Relaxed structures from a DFT study of a 4-layer stack of WSe2 in AbA BcB CaC AbA stacking; sites lettered from the bottom, anions in capitals

They can include metastable forms, forms that only their symmetry keeps from distorting, and reference structures, such as a clean host or a free molecule. Many lattices were held, and may come from another functional.

A free-standing sheet (8 Se and 4 W atoms), relaxed in r2SCAN+rVV10:
12
Lattice="2.8606 -1.6516 0 2.8606 1.6516 0 0 0 37" pbc="T T F"
Se 0 0 6.912
W 1.907 0 8.579
Se 0 0 10.247
Se 1.907 0 13.528
W 3.814 0 15.195
Se 1.907 0 16.863
Se 3.814 0 20.138
W 0 0 21.805
Se 3.814 0 23.473
Se 0 0 26.753
W 1.907 0 28.42
Se 0 0 30.088

A free-standing sheet (8 Se and 4 W atoms), relaxed in rev-vdW-DF2:
12
Lattice="2.857 -1.6495 0 2.857 1.6495 0 0 0 38" pbc="T T F"
Se 0 0 7.475
W 1.905 0 9.161
Se 0 0 10.85
Se 1.905 0 14.033
W 3.809 0 15.72
Se 1.905 0 17.409
Se 3.809 0 20.592
W 0 0 22.279
Se 3.809 0 23.968
Se 0 0 27.151
W 1.905 0 28.838
Se 0 0 30.525

A free-standing sheet (8 Se and 4 W atoms), relaxed in LDA:
12
Lattice="2.8167 -1.6262 0 2.8167 1.6262 0 0 0 37" pbc="T T F"
Se 0 0 7.189
W 1.878 0 8.859
Se 0 0 10.533
Se 1.878 0 13.612
W 3.756 0 15.283
Se 1.878 0 16.957
Se 3.756 0 20.043
W 0 0 21.715
Se 3.756 0 23.389
Se 0 0 26.469
W 1.878 0 28.141
Se 0 0 29.811
